Relaxed crystal structures

ZnO (P42/mnm), relaxed in r2SCAN:
{"group": "P4_2/mnm", "cell": {"a": 5.513, "c": 3.249}, "sites": [["Zn", "4f", 0.3182, 0.3182, 0], ["O", "4g", 0.3175, 0.6825, 0]]}

ZnO (P63mc), relaxed in r2SCAN:
{"group": "P6_3mc", "cell": {"a": 3.226, "c": 10.474}, "sites": [["Zn", "2a", 0, 0, 0], ["Zn", "2b", "1/3", "2/3", 0.2502], ["O", "2a", 0, 0, 0.1887], ["O", "2b", "1/3", "2/3", 0.4385]]}

ZnO (Fm-3m), relaxed in r2SCAN:
{"group": "Fm-3m", "cell": {"a": 4.267}, "sites": [["Zn", "4a", 0, 0, 0], ["O", "4b", 0.5, 0.5, 0.5]]}
